Relaxed structures from a DFT study of these cases:
- HfCl4 adsorbed on a full inhibitor layer of butylphosphonic acid (bound by BuPO3H2 + OH* → PC4H10O3* + H2O; 5.4 per nm²) on amorphous Al2O3 with 7.2 OH per nm²
- the reaction [C4H9O3P]H* + HfCl4 → [C4H9O3P]HfCl3* + HCl at a full inhibitor layer of butylphosphonic acid (bound by BuPO3H2 + OH* → PC4H10O3* + H2O; 5.4 per nm²) on amorphous Al2O3 with 7.2 OH per nm²
- the reaction O-H* + HfCl4 → O-HfCl3* + HCl at a full inhibitor layer of butylphosphonic acid (bound by BuPO3H2 + OH* → PC4H10O3* + H2O; 5.4 per nm²) on amorphous Al2O3 with 7.2 OH per nm²
- HfCl4 adsorbed on a full inhibitor layer of butylphosphonic acid (bound by BuPO3H2 + OH* → PC4H10O3* + H2O; 5.4 per nm²), less one molecule per cell, on amorphous Al2O3 with 7.2 OH per nm²
- the reaction O-H* + HfCl4 → O-HfCl3* + HCl at a full inhibitor layer of butylphosphonic acid (bound by BuPO3H2 + OH* → PC4H10O3* + H2O; 5.4 per nm²), less one molecule per cell, on amorphous Al2O3 with 7.2 OH per nm²
- the reaction [C4H9O3P]H* + HfCl4 → [C4H9O3P]HfCl3* + HCl at a full inhibitor layer of butylphosphonic acid (bound by BuPO3H2 + OH* → PC4H10O3* + H2O; 5.4 per nm²), less one molecule per cell, on amorphous Al2O3 with 7.2 OH per nm²

They can include metastable forms and reference structures, such as a clean host or a free molecule. Learned potentials proposed many of the starting structures, and made any amorphous part.

A slab (Al36C24Cl4H68HfO73P6), relaxed in r2SCAN+rVV10 with the first 52 atoms held:
212
Lattice="10.3634 0 0 -0.0736 10.699 0 0 0 35" pbc="T T F"
H 0.559 4.656 6
H 9.607 0.713 6.199
H 5.632 10.403 6.731
O 0.467 5.129 6.829
O 9.748 10.666 6.761
H 9.216 6.821 7.071
O 5.081 10.394 7.52
H 5.85 3.325 7.611
H 1.074 0.032 7.696
O 8.667 6.339 7.703
O 9.895 2.857 7.856
O 7.309 9.059 7.923
O 7.394 1.112 8.008
O 5.21 2.731 8.013
O 2.407 3.369 8.13
Al 9.449 4.684 8.081
Al 1.776 5.05 8.104
O 2.843 6.349 8.106
Al 8.641 10.293 8.097
O 1.708 0.529 8.281
Al 1.059 2.227 8.485
Al 5.694 1.061 8.626
O 7.882 4.029 8.639
O 9.609 8.793 8.656
Al 8.473 2.212 8.85
Al 5.698 9.097 8.78
Al 8.071 7.672 8.858
O 3.776 9.044 9.201
Al 3.864 3.176 9.336
O 0.419 4.942 9.326
O 9.387 0.712 9.424
Al 3.141 7.388 9.432
O 4.031 1.361 9.509
O 6.329 7.542 9.528
Al 2.936 10.63 9.5
O 5.972 10.427 9.972
Al 6.879 4.149 10.114
O 0.801 2.328 10.245
O 5.134 4.168 10.174
Al 10.305 8.272 10.16
O 1.593 7.613 10.329
O 9.011 7.104 10.36
O 7.605 2.534 10.503
O 2.728 4.054 10.619
Al 0.226 0.58 10.739
O 4.096 6.629 10.674
Al 0.954 4.024 10.781
O 1.936 10.629 10.955
O 7.274 5.504 11.122
Al 5.875 6.843 11.183
O 9.971 9.604 11.252
Al 4.009 4.947 11.604
Al 8.901 5.941 11.701
Al 5.876 10.211 11.691
O 10.038 4.531 11.931
Al 8.235 1.935 12.05
Al 1.99 7.284 12.099
O 6.254 8.472 12.152
O 9.889 1.356 12.255
O 4.414 0.153 12.352
O 7.18 0.532 12.508
O 4.609 3.43 12.629
O 2.46 5.629 12.591
O 5.236 5.892 12.646
Al 2.542 10.35 12.645
O 0.301 7.468 12.675
Al 10.082 9.162 12.91
Al 4.164 1.796 13.12
O 2.777 8.558 13.095
O 7.759 3.226 13.208
O 2.481 1.451 13.314
O 8.591 5.998 13.448
O 0.895 10.282 13.467
Al 6.068 3.524 13.712
Al 0.735 1.334 13.796
Al 9.451 4.379 13.829
Al 6.995 8.457 13.789
O 8.714 8.647 13.845
Al 6.893 0.731 14.273
O 5.546 1.859 14.281
Al 2.105 5.365 14.307
Al 4.992 6.095 14.344
O 10.297 2.814 14.355
Al 9.763 7.032 14.421
O 0.409 5.497 14.586
O 6.227 9.821 14.656
O 6.16 7.309 14.82
O 3.343 6.605 14.871
O 5.757 4.645 15.008
Al 2.609 8.271 15.041
O 8.334 1.001 15.127
O 2.794 3.956 15.092
O 0.812 8.13 15.124
O 3.517 9.93 15.285
Al 9.064 2.474 15.618
O 8.564 4.147 15.552
H 2.879 10.603 15.607
O 1.097 0.765 15.687
H 6.578 6.902 15.681
H 0.502 8.363 16.011
Al 5.166 9.786 16.05
O 8.943 7.257 16.052
H 8.904 10.412 16.22
H 8.952 4.611 16.366
P 3.085 3.771 16.594
O 3.201 2.229 16.793
O 6.638 2.705 16.848
O 6.907 6.111 16.824
Al 6.13 4.462 16.858
O 9.561 10.21 16.938
O 5.928 0.35 16.992
P 0.29 0.73 16.97
O 2.579 8.176 16.957
O 9.861 2.041 17.145
O 4.358 4.425 17.083
O 5.031 8.459 17.163
H 0.814 4.059 17.293
P 8.357 6.544 17.278
H 1.78 5.526 17.432
H 3.854 2.066 17.585
C 1.785 4.443 17.6
O 9.158 5.362 17.728
P 6.165 1.615 17.834
P 3.747 8.033 17.952
H 7.838 8.693 18.206
H 2.172 0.986 18.314
H 1.435 10.06 18.347
C 1.25 0.417 18.421
O 3.876 6.66 18.542
H 8.221 0.716 18.605
O 4.874 1.937 18.58
C 8.1 7.715 18.619
O 6.497 4.435 18.694
H 3.676 10.205 18.949
C 7.427 1.304 19.066
C 2.082 4.144 19.07
H 7.213 7.345 19.147
H 10.096 8.376 19.132
H 7.859 2.285 19.289
H 1.948 3.074 19.256
H 3.128 4.371 19.28
C 3.52 9.187 19.315
H 4.662 6.305 19.514
C 9.285 7.787 19.578
H 2.465 9.099 19.583
H 0.069 1.719 19.679
H 9.685 6.78 19.712
C 0.571 0.749 19.755
H 1.317 5.999 19.79
H 5.009 2.841 19.883
H 0.168 4.677 19.901
H 10.154 0.011 19.961
C 1.223 4.937 20.041
P 6.095 4.67 20.124
H 6.781 10.245 20.175
C 6.878 0.628 20.328
O 5.323 5.975 20.345
H 5.311 8.471 20.342
H 5.843 0.929 20.494
O 5.244 3.453 20.646
C 4.349 8.933 20.583
H 2.346 1.535 20.68
H 8.563 9.383 20.831
C 1.569 0.797 20.914
H 8.206 3.94 20.912
H 8.059 5.684 20.905
C 8.91 8.354 20.94
H 4.581 9.899 21.038
H 2.015 10.54 21.002
C 7.535 4.763 21.178
H 3.327 7.131 21.183
H 8.052 7.796 21.336
H 8.717 0.692 21.459
C 1.671 4.71 21.477
C 7.667 0.963 21.587
H 2.696 5.062 21.621
C 3.626 8.084 21.623
H 0.538 8.907 21.574
H 7.649 2.047 21.73
H 1.663 3.648 21.731
C 10.065 8.299 21.926
H 2.701 8.593 21.917
H 0.074 7.278 22.037
H 0.32 2.041 22.191
H 1.028 5.233 22.191
C 0.926 1.133 22.252
H 0.273 0.328 22.596
H 5.443 7.41 22.569
C 7.192 4.744 22.667
H 7.03 9.894 22.714
C 7.101 0.282 22.825
H 6.754 3.774 22.926
H 6.415 5.487 22.874
C 4.487 7.852 22.855
H 9.779 8.663 22.916
H 6.067 0.594 22.998
H 1.687 1.291 23.018
H 8.828 5.989 23.292
H 9.174 4.271 23.362
H 4.691 8.792 23.375
C 8.395 5.019 23.558
H 4.001 7.177 23.562
H 7.679 0.532 23.717
Cl 3.937 3.702 24.087
Cl 1.402 6.421 24.907
C 8.017 5.007 25.032
H 7.234 5.743 25.234
H 7.636 4.028 25.331
Cl 0.559 2.78 25.471
Hf 2.239 4.354 25.494
H 8.869 5.244 25.671
Cl 3.059 4.488 27.639

A slab (Al36C24Cl4H68HfO73P6), relaxed in r2SCAN+rVV10 with the first 52 atoms held:
212
Lattice="10.3634 0 0 -0.0736 10.699 0 0 0 35" pbc="T T F"
H 0.559 4.656 6
H 9.607 0.713 6.199
H 5.632 10.403 6.731
O 0.467 5.129 6.829
O 9.748 10.666 6.761
H 9.216 6.821 7.071
O 5.081 10.394 7.52
H 5.85 3.325 7.611
H 1.074 0.032 7.696
O 8.667 6.339 7.703
O 9.895 2.857 7.856
O 7.309 9.059 7.923
O 7.394 1.112 8.008
O 5.21 2.731 8.013
O 2.407 3.369 8.13
Al 9.449 4.684 8.081
Al 1.776 5.05 8.104
O 2.843 6.349 8.106
Al 8.641 10.293 8.097
O 1.708 0.529 8.281
Al 1.059 2.227 8.485
Al 5.694 1.061 8.626
O 7.882 4.029 8.639
O 9.609 8.793 8.656
Al 8.473 2.212 8.85
Al 5.698 9.097 8.78
Al 8.071 7.672 8.858
O 3.776 9.044 9.201
Al 3.864 3.176 9.336
O 0.419 4.942 9.326
O 9.387 0.712 9.424
Al 3.141 7.388 9.432
O 4.031 1.361 9.509
O 6.329 7.542 9.528
Al 2.936 10.63 9.5
O 5.972 10.427 9.972
Al 6.879 4.149 10.114
O 0.801 2.328 10.245
O 5.134 4.168 10.174
Al 10.305 8.272 10.16
O 1.593 7.613 10.329
O 9.011 7.104 10.36
O 7.605 2.534 10.503
O 2.728 4.054 10.619
Al 0.226 0.58 10.739
O 4.096 6.629 10.674
Al 0.954 4.024 10.781
O 1.936 10.629 10.955
O 7.274 5.504 11.122
Al 5.875 6.843 11.183
O 9.971 9.604 11.252
Al 4.009 4.947 11.604
Al 8.901 5.94 11.699
Al 5.877 10.212 11.69
O 10.037 4.53 11.93
Al 8.236 1.937 12.05
Al 1.994 7.281 12.101
O 6.257 8.473 12.15
O 9.889 1.355 12.255
O 4.415 0.153 12.352
O 7.18 0.533 12.506
O 4.606 3.433 12.634
O 2.462 5.624 12.599
O 5.238 5.892 12.645
Al 2.544 10.349 12.645
O 0.306 7.471 12.676
Al 10.086 9.165 12.909
Al 4.165 1.796 13.118
O 2.78 8.557 13.094
O 7.755 3.225 13.209
O 2.481 1.456 13.309
O 8.595 6.001 13.445
O 0.898 10.284 13.469
Al 6.066 3.525 13.716
Al 0.739 1.338 13.794
Al 9.455 4.383 13.828
Al 6.999 8.461 13.786
O 8.719 8.652 13.843
Al 6.891 0.734 14.27
O 5.544 1.859 14.282
Al 2.109 5.365 14.319
Al 4.999 6.099 14.343
O 10.295 2.815 14.352
Al 9.77 7.035 14.415
O 0.411 5.499 14.584
O 6.228 9.824 14.653
O 6.172 7.309 14.815
O 3.352 6.605 14.87
O 5.755 4.647 15.012
Al 2.616 8.267 15.043
O 8.33 1.003 15.129
O 2.766 3.97 15.15
O 0.822 8.13 15.126
O 3.511 9.928 15.284
O 8.562 4.151 15.549
Al 9.062 2.478 15.616
H 2.87 10.601 15.604
O 1.116 0.774 15.686
H 6.589 6.909 15.678
O 8.955 7.259 16.044
H 0.506 8.358 16.012
Al 5.163 9.789 16.041
H 8.906 10.438 16.192
H 8.958 4.611 16.362
P 3.081 3.788 16.648
O 3.183 2.245 16.845
O 6.637 2.708 16.848
O 6.921 6.12 16.825
Al 6.142 4.47 16.859
O 9.563 10.218 16.908
O 5.885 0.367 16.986
P 0.296 0.734 16.96
O 2.601 8.158 16.961
O 9.868 2.045 17.135
O 4.371 4.432 17.105
O 5.053 8.453 17.145
P 8.376 6.547 17.272
H 0.829 4.084 17.406
H 3.842 2.078 17.629
H 1.809 5.543 17.552
C 1.81 4.457 17.697
O 9.176 5.361 17.717
P 6.155 1.622 17.833
P 3.777 8.032 17.949
H 7.928 8.708 18.202
C 1.221 0.405 18.43
H 2.15 0.968 18.363
H 1.398 10.046 18.355
H 8.219 0.721 18.564
O 4.882 1.96 18.602
O 3.919 6.669 18.561
C 8.149 7.72 18.615
O 6.541 4.44 18.688
H 3.734 10.215 18.927
C 7.416 1.275 19.049
H 7.247 7.383 19.137
C 2.143 4.12 19.155
H 10.158 8.327 19.164
H 7.836 2.252 19.309
H 2.013 3.045 19.32
H 3.195 4.339 19.342
C 3.548 9.202 19.296
H 4.732 6.338 19.523
H 2.486 9.139 19.533
C 9.331 7.742 19.585
C 0.492 0.722 19.739
H 0.084 1.739 19.694
H 9.711 6.723 19.687
H 10 0.049 19.851
H 5.033 2.873 19.878
H 0.253 4.671 20.035
H 1.448 5.959 19.993
P 6.149 4.691 20.117
H 6.918 10.162 20.144
C 1.318 4.887 20.178
C 6.878 0.541 20.287
O 5.42 6.021 20.34
H 5.808 0.72 20.392
H 5.304 8.49 20.389
O 5.256 3.503 20.633
C 4.326 8.934 20.592
H 2.254 1.29 20.835
C 1.414 0.594 20.949
H 8.179 3.821 20.925
H 8.203 5.57 20.88
H 8.728 9.339 20.901
C 8.948 8.27 20.961
H 1.784 10.297 20.964
H 3.291 7.112 21.125
H 4.522 9.894 21.075
C 7.592 4.712 21.172
H 8.011 7.793 21.273
H 8.643 1.01 21.424
C 7.563 0.985 21.575
C 1.759 4.55 21.598
C 3.558 8.067 21.582
H 2.816 4.796 21.744
H 7.257 2.014 21.782
H 1.646 3.481 21.796
H 0.577 8.558 21.76
H 2.616 8.571 21.82
C 10.022 8.024 22.008
H 10.273 6.962 22.062
C 0.715 0.83 22.279
H 0.273 1.828 22.336
H 10.282 0.102 22.442
H 1.175 5.087 22.35
H 7.479 9.783 22.637
C 7.254 4.743 22.661
H 5.259 7.3 22.667
C 7.227 0.116 22.779
H 6.526 3.955 22.887
H 6.758 5.689 22.903
C 4.332 7.841 22.869
H 6.151 0.094 22.958
H 9.706 8.352 23.001
H 1.419 0.732 23.106
Cl 4.105 1.9 23.233
H 8.954 3.607 23.323
H 9.214 5.34 23.321
H 4.592 8.791 23.343
C 8.475 4.566 23.554
H 3.75 7.257 23.584
H 7.705 0.498 23.685
C 8.108 4.626 25.029
Hf 3.416 2.966 25.148
Cl 1.124 3.177 25.159
H 7.4 3.833 25.286
Cl 4.408 5.033 25.294
H 7.633 5.578 25.274
H 8.983 4.513 25.67
Cl 4.044 1.717 26.976

A slab (Al36C24Cl4H68HfO73P6), relaxed in r2SCAN+rVV10 with the first 52 atoms held:
212
Lattice="10.3634 0 0 -0.0736 10.699 0 0 0 35" pbc="T T F"
H 0.559 4.656 6
H 9.607 0.713 6.199
H 5.632 10.403 6.731
O 0.467 5.129 6.829
O 9.748 10.666 6.761
H 9.216 6.821 7.071
O 5.081 10.394 7.52
H 5.85 3.325 7.611
H 1.074 0.032 7.696
O 8.667 6.339 7.703
O 9.895 2.857 7.856
O 7.309 9.059 7.923
O 7.394 1.112 8.008
O 5.21 2.731 8.013
O 2.407 3.369 8.13
Al 9.449 4.684 8.081
Al 1.776 5.05 8.104
O 2.843 6.349 8.106
Al 8.641 10.293 8.097
O 1.708 0.529 8.281
Al 1.059 2.227 8.485
Al 5.694 1.061 8.626
O 7.882 4.029 8.639
O 9.609 8.793 8.656
Al 8.473 2.212 8.85
Al 5.698 9.097 8.78
Al 8.071 7.672 8.858
O 3.776 9.044 9.201
Al 3.864 3.176 9.336
O 0.419 4.942 9.326
O 9.387 0.712 9.424
Al 3.141 7.388 9.432
O 4.031 1.361 9.509
O 6.329 7.542 9.528
Al 2.936 10.63 9.5
O 5.972 10.427 9.972
Al 6.879 4.149 10.114
O 0.801 2.328 10.245
O 5.134 4.168 10.174
Al 10.305 8.272 10.16
O 1.593 7.613 10.329
O 9.011 7.104 10.36
O 7.605 2.534 10.503
O 2.728 4.054 10.619
Al 0.226 0.58 10.739
O 4.096 6.629 10.674
Al 0.954 4.024 10.781
O 1.936 10.629 10.955
O 7.274 5.504 11.122
Al 5.875 6.843 11.183
O 9.971 9.604 11.252
Al 4.009 4.947 11.604
Al 8.905 5.938 11.706
Al 5.879 10.219 11.69
O 10.036 4.52 11.934
Al 8.241 1.943 12.047
Al 1.985 7.279 12.093
O 6.252 8.48 12.144
O 9.894 1.359 12.257
O 4.416 0.159 12.351
O 7.19 0.54 12.504
O 4.616 3.428 12.628
O 2.457 5.629 12.591
O 5.229 5.892 12.646
Al 2.547 10.352 12.645
O 0.294 7.456 12.667
Al 10.084 9.153 12.91
Al 4.165 1.799 13.124
O 2.77 8.556 13.082
O 7.762 3.22 13.218
O 2.48 1.453 13.312
O 8.588 5.98 13.455
O 0.895 10.278 13.466
Al 6.067 3.529 13.722
Al 0.738 1.328 13.788
Al 9.443 4.361 13.845
Al 6.991 8.475 13.78
O 8.712 8.644 13.843
Al 6.914 0.751 14.268
O 5.549 1.86 14.288
Al 2.097 5.374 14.306
Al 4.983 6.102 14.345
O 10.307 2.795 14.376
Al 9.748 7.02 14.427
O 0.401 5.489 14.59
O 6.219 9.846 14.636
O 6.185 7.296 14.779
O 3.33 6.621 14.878
O 5.738 4.647 15.015
Al 2.589 8.294 15.019
O 2.78 3.952 15.069
O 0.795 8.125 15.112
O 8.331 0.994 15.167
O 3.462 9.981 15.227
O 8.569 4.111 15.577
H 6.586 6.908 15.65
H 2.798 10.626 15.566
O 1.119 0.706 15.719
Al 9.101 2.447 15.657
H 0.487 8.375 15.996
Al 5.111 9.856 15.984
O 8.937 7.249 16.061
H 8.932 10.363 16.279
H 8.925 4.595 16.392
P 3.038 3.774 16.579
O 3.119 2.236 16.805
O 6.889 6.108 16.81
O 6.585 2.71 16.906
Al 6.087 4.47 16.88
O 5.82 0.363 17.029
P 0.33 0.682 17.015
O 2.534 8.271 16.957
O 4.994 8.429 16.96
O 9.591 10.168 16.993
O 4.316 4.406 17.072
O 9.901 1.996 17.175
H 0.764 4.109 17.242
P 8.329 6.545 17.283
H 1.744 5.566 17.359
H 3.769 2.082 17.607
C 1.735 4.487 17.552
O 9.119 5.364 17.753
P 3.766 8.054 17.849
P 6.067 1.628 17.876
H 7.783 8.701 18.171
H 2.184 0.973 18.416
O 3.862 6.645 18.374
C 1.262 0.401 18.508
H 1.456 10.04 18.523
O 4.773 1.975 18.604
C 8.038 7.73 18.606
H 8.092 0.688 18.712
O 6.41 4.5 18.718
C 2.005 4.222 19.035
C 7.29 1.293 19.141
H 7.136 7.364 19.111
H 3.718 10.162 19.084
H 1.824 3.165 19.25
H 3.059 4.409 19.249
H 10.01 8.414 19.182
C 3.908 9.107 19.301
H 7.731 2.271 19.365
H 4.539 6.378 19.351
H 4.986 9.039 19.497
H -0.009 1.768 19.607
H 1.269 6.126 19.645
C 9.183 7.834 19.61
C 0.508 0.819 19.781
H 9.581 6.834 19.794
H 4.898 2.943 19.906
H 0.112 4.828 19.856
H 10.096 0.078 20.003
C 1.171 5.084 19.967
P 5.971 4.787 20.131
O 5.193 6.094 20.292
H 6.59 10.267 20.289
C 6.7 0.655 20.409
H 5.666 0.974 20.549
C 3.167 8.617 20.545
H 2.112 8.901 20.498
H 3.179 7.527 20.582
H 2.2 1.73 20.745
O 5.109 3.573 20.657
H 8.385 9.465 20.758
H 8.033 4.001 20.939
H 7.979 5.747 20.895
C 8.734 8.446 20.931
C 1.443 0.972 20.977
H 1.992 0.044 21.136
C 7.408 4.863 21.193
H 7.861 7.893 21.3
C 1.626 4.952 21.413
H 8.543 0.768 21.516
H 2.665 5.275 21.526
C 7.489 1.012 21.662
H 1.577 3.914 21.749
H 0.302 9.08 21.673
H 7.445 2.097 21.799
H 4.853 8.764 21.837
C 3.825 9.144 21.817
H 3.907 10.236 21.776
C 9.828 8.454 21.986
H 0.116 2.249 22.132
H 1.008 5.548 22.087
H 10.225 7.449 22.153
C 0.718 1.346 22.261
H 0.05 0.548 22.592
C 7.096 4.883 22.688
H 6.943 9.934 22.814
C 6.964 0.323 22.912
H 6.481 4.014 22.941
H 6.492 5.766 22.926
H 9.467 8.836 22.944
H 5.919 0.587 23.094
H 1.432 1.528 23.066
H 2.983 7.631 23.11
C 3.1 8.717 23.084
H 2.102 9.157 23.144
H 8.975 4.011 23.263
H 8.958 5.763 23.317
C 8.358 4.875 23.544
H 7.541 0.609 23.795
Cl 3.814 3.074 23.79
H 3.649 9.017 23.979
C 8.046 4.822 25.033
Cl 1.586 5.883 25.056
H 7.475 3.924 25.279
H 7.451 5.686 25.339
Hf 2.541 3.845 25.543
H 8.956 4.816 25.635
Cl 0.856 2.345 26.001
Cl 3.9 4.069 27.387

A slab (Al36C24H68O73P6), relaxed in r2SCAN+rVV10 with the first 52 atoms held:
207
Lattice="10.3634 0 0 -0.0736 10.699 0 0 0 32.5" pbc="T T F"
H 0.559 4.656 6
H 9.607 0.713 6.199
H 5.632 10.403 6.731
O 0.467 5.129 6.829
O 9.748 10.666 6.761
H 9.216 6.821 7.071
O 5.081 10.394 7.52
H 5.85 3.325 7.611
H 1.074 0.032 7.696
O 8.667 6.339 7.703
O 9.895 2.857 7.856
O 7.309 9.059 7.923
O 7.394 1.112 8.008
O 5.21 2.731 8.013
O 2.407 3.369 8.13
Al 9.449 4.684 8.081
Al 1.776 5.05 8.104
O 2.843 6.349 8.106
Al 8.641 10.293 8.097
O 1.708 0.529 8.281
Al 1.059 2.227 8.485
Al 5.694 1.061 8.626
O 7.882 4.029 8.639
O 9.609 8.793 8.656
Al 8.473 2.212 8.85
Al 5.698 9.097 8.78
Al 8.071 7.672 8.858
O 3.776 9.044 9.201
Al 3.864 3.176 9.336
O 0.419 4.942 9.326
O 9.387 0.712 9.424
Al 3.141 7.388 9.432
O 4.031 1.361 9.509
O 6.329 7.542 9.528
Al 2.936 10.63 9.5
O 5.972 10.427 9.972
Al 6.879 4.149 10.114
O 0.801 2.328 10.245
O 5.134 4.168 10.174
Al 10.305 8.272 10.16
O 1.593 7.613 10.329
O 9.011 7.104 10.36
O 7.605 2.534 10.503
O 2.728 4.054 10.619
Al 0.226 0.58 10.739
O 4.096 6.629 10.674
Al 0.954 4.024 10.781
O 1.936 10.629 10.955
O 7.274 5.504 11.122
Al 5.875 6.843 11.183
O 9.971 9.604 11.252
Al 4.009 4.947 11.604
Al 8.905 5.938 11.706
Al 5.88 10.219 11.69
O 10.036 4.52 11.934
Al 8.242 1.943 12.046
Al 1.985 7.278 12.092
O 6.254 8.479 12.144
O 4.417 0.159 12.349
O 9.895 1.359 12.257
O 7.192 0.539 12.502
O 4.617 3.427 12.629
O 2.458 5.63 12.593
O 5.228 5.893 12.647
Al 2.547 10.354 12.642
O 0.293 7.456 12.666
Al 10.084 9.152 12.91
Al 4.167 1.798 13.124
O 2.769 8.557 13.08
O 7.762 3.22 13.218
O 2.481 1.453 13.311
O 8.587 5.98 13.454
O 0.896 10.278 13.466
Al 6.068 3.528 13.723
Al 0.738 1.328 13.789
Al 9.442 4.36 13.847
Al 6.99 8.471 13.781
O 8.711 8.642 13.841
Al 6.918 0.749 14.266
O 5.551 1.857 14.288
Al 2.096 5.376 14.308
Al 4.982 6.102 14.347
O 10.308 2.795 14.376
Al 9.746 7.02 14.426
O 0.399 5.49 14.589
O 6.221 9.845 14.634
O 6.181 7.297 14.785
O 3.328 6.627 14.881
O 5.737 4.646 15.016
Al 2.586 8.301 15.007
O 2.776 3.956 15.072
O 0.794 8.127 15.108
O 8.337 0.991 15.162
O 3.468 9.982 15.226
O 8.57 4.109 15.577
H 2.805 10.63 15.565
O 1.122 0.706 15.719
Al 9.102 2.445 15.657
H 6.586 6.9 15.654
H 0.483 8.385 15.989
Al 5.117 9.858 15.983
O 8.935 7.247 16.058
H 8.938 10.359 16.28
H 8.926 4.594 16.393
P 3.037 3.772 16.582
O 3.127 2.234 16.802
O 6.888 6.106 16.808
O 6.586 2.702 16.897
Al 6.088 4.464 16.885
O 5.839 0.352 17.035
P 0.334 0.68 17.015
O 2.523 8.291 16.958
O 4.986 8.434 16.968
O 9.598 10.163 16.992
O 4.315 4.41 17.071
O 9.902 1.992 17.175
H 0.765 4.082 17.263
P 8.33 6.543 17.281
H 1.723 5.553 17.361
H 3.782 2.079 17.606
C 1.733 4.476 17.562
O 9.122 5.362 17.749
P 3.751 8.075 17.844
P 6.074 1.625 17.877
H 7.772 8.694 18.166
O 3.822 6.644 18.344
H 2.199 0.962 18.404
C 1.271 0.401 18.507
H 1.453 10.038 18.528
O 4.775 1.965 18.597
C 8.039 7.727 18.602
H 8.097 0.69 18.727
O 6.407 4.484 18.712
C 2.021 4.222 19.044
C 7.297 1.303 19.148
H 7.145 7.353 19.115
H 3.743 10.15 19.121
H 3.078 4.408 19.243
H 4.462 6.407 19.225
H 10.003 8.442 19.167
H 1.845 3.166 19.266
C 3.903 9.087 19.32
H 7.738 2.282 19.362
H 4.977 8.984 19.524
H 0.019 1.788 19.602
C 9.189 7.847 19.599
H 1.276 6.125 19.65
C 0.532 0.838 19.782
H 9.605 6.854 19.782
H 4.896 2.966 19.925
H 0.145 4.816 19.921
H 10.117 0.107 20.02
C 1.204 5.087 19.991
P 5.966 4.813 20.121
O 5.201 6.115 20.26
H 6.548 10.294 20.293
C 6.702 0.679 20.42
C 3.14 8.591 20.549
H 2.093 8.904 20.5
H 5.684 1.037 20.576
H 3.127 7.5 20.566
H 2.25 1.74 20.705
O 5.104 3.6 20.665
H 8.332 9.453 20.731
H 8.018 5.721 20.826
H 8.011 3.979 20.943
C 8.729 8.454 20.917
C 1.481 1.005 20.967
H 2.014 0.072 21.149
C 7.418 4.872 21.165
H 7.886 7.867 21.301
C 1.715 4.982 21.421
H 8.559 0.709 21.516
H 2.75 5.326 21.487
H 0.266 9.194 21.637
C 7.516 0.995 21.668
H 7.517 2.079 21.817
H 1.7 3.949 21.774
C 3.804 9.079 21.833
H 3.926 10.167 21.802
H 4.816 8.659 21.856
C 9.829 8.528 21.962
H 0.16 2.327 22.075
H 1.111 5.575 22.113
H 10.279 7.547 22.134
C 0.773 1.437 22.244
H 0.117 0.651 22.622
C 7.127 4.969 22.66
H 6.89 9.925 22.796
C 6.969 0.313 22.913
H 6.548 5.878 22.862
H 9.455 8.901 22.919
H 1.494 1.673 23.03
H 6.494 4.128 22.964
H 5.941 0.628 23.109
H 2.899 7.59 23.118
C 3.052 8.671 23.091
H 2.069 9.146 23.14
H 9.027 5.823 23.186
H 8.986 4.074 23.256
C 8.405 4.974 23.49
H 7.567 0.554 23.794
H 3.602 8.955 23.99
C 8.133 5.039 24.986
H 7.581 5.946 25.245
H 7.534 4.186 25.311
H 9.059 5.036 25.563
